Relaxed structures from a DFT study of HF adsorbed on bare InP(110)

They can include metastable forms and reference structures, such as a clean host or a free molecule. Learned potentials proposed many of the starting structures, and made any amorphous part.

A slab (FHIn30P30), relaxed in r2SCAN+rVV10 with the first 24 atoms held:
62
Lattice="12.4857 0 0 0 11.7716 0 0 0 26" pbc="T T F"
P 2.082 1.655 5
P 6.243 1.657 5.001
P 10.404 1.655 5
P 2.081 7.543 5.002
P 6.243 7.545 5.001
P 10.405 7.543 5.002
In 0 0.414 5.651
In 4.163 0.413 5.651
In 8.323 0.413 5.651
In 0 6.3 5.651
In 4.162 6.301 5.651
In 8.323 6.301 5.651
In 2.083 2.927 7.23
In 6.243 2.928 7.231
In 10.403 2.927 7.23
In 2.08 8.813 7.234
In 6.243 8.815 7.232
In 10.406 8.813 7.234
P 0 4.403 7.308
P 4.162 4.407 7.311
P 8.323 4.407 7.311
P 0 10.293 7.313
P 4.161 10.292 7.313
P 8.325 10.292 7.313
In 4.16 0.019 9.391
In 8.317 0.019 9.392
In 12.477 0.032 9.379
P 2.081 1.521 9.394
P 6.236 1.524 9.399
P 10.395 1.52 9.395
In 4.178 5.884 9.396
In 8.332 5.877 9.402
In 12.476 5.878 9.391
P 2.085 7.361 9.363
P 6.253 7.386 9.391
P 10.404 7.385 9.388
P 12.479 10.292 11.416
P 4.151 4.43 11.501
P 8.344 4.388 11.49
P 12.482 4.392 11.476
In 2.066 8.826 11.458
In 6.24 8.824 11.533
In 10.401 8.82 11.532
P 4.156 10.295 11.467
P 8.321 10.296 11.466
In 2.083 2.914 11.573
In 6.241 2.939 11.568
In 10.424 2.876 11.6
In 4.177 0.417 13.14
In 4.168 6.344 13.145
In 8.305 6.301 13.125
In 12.416 6.295 13.109
In 0.075 0.257 13.245
In 8.354 0.402 13.153
P 2.021 7.559 13.703
P 6.266 1.646 13.784
P 10.464 1.576 13.812
P 2.101 1.65 13.787
P 6.242 7.579 13.787
P 10.373 7.566 13.78
H 1.184 9.385 14.523
F 0.722 10.196 14.793

A slab (FHIn30P30), relaxed in r2SCAN+rVV10 with the first 24 atoms held:
62
Lattice="12.4857 0 0 0 11.7716 0 0 0 26" pbc="T T F"
P 2.082 1.655 5
P 6.243 1.657 5.001
P 10.404 1.655 5
P 2.081 7.543 5.002
P 6.243 7.545 5.001
P 10.405 7.543 5.002
In 0 0.414 5.651
In 4.163 0.413 5.651
In 8.323 0.413 5.651
In 0 6.3 5.651
In 4.162 6.301 5.651
In 8.323 6.301 5.651
In 2.083 2.927 7.23
In 6.243 2.928 7.231
In 10.403 2.927 7.23
In 2.08 8.813 7.234
In 6.243 8.815 7.232
In 10.406 8.813 7.234
P 0 4.403 7.308
P 4.162 4.407 7.311
P 8.323 4.407 7.311
P 0 10.293 7.313
P 4.161 10.292 7.313
P 8.325 10.292 7.313
In 0.005 0.019 9.392
In 4.163 0.019 9.39
In 8.33 0.032 9.379
P 2.087 1.523 9.399
P 6.242 1.521 9.394
P 10.412 1.52 9.395
In 4.145 5.886 9.395
In 8.331 5.883 9.394
In 12.476 5.875 9.399
P 2.068 7.386 9.392
P 6.237 7.365 9.363
P 10.405 7.386 9.389
P 8.328 10.293 11.418
P 4.171 4.431 11.5
P 8.324 4.393 11.476
P 12.463 4.388 11.488
In 2.082 8.824 11.534
In 6.255 8.828 11.461
In 10.406 8.822 11.533
P 0.001 10.297 11.467
P 4.165 10.296 11.468
In 2.081 2.94 11.567
In 6.238 2.916 11.572
In 10.382 2.877 11.598
In 4.143 0.419 13.14
In 0.016 6.301 13.124
In 4.153 6.344 13.144
In 8.389 6.297 13.11
In 8.246 0.262 13.245
In 12.452 0.404 13.152
P 6.299 7.561 13.705
P 2.055 1.649 13.784
P 10.342 1.58 13.812
P 6.219 1.653 13.786
P 2.078 7.578 13.787
P 10.434 7.565 13.779
H 7.137 9.394 14.525
F 7.593 10.207 14.798
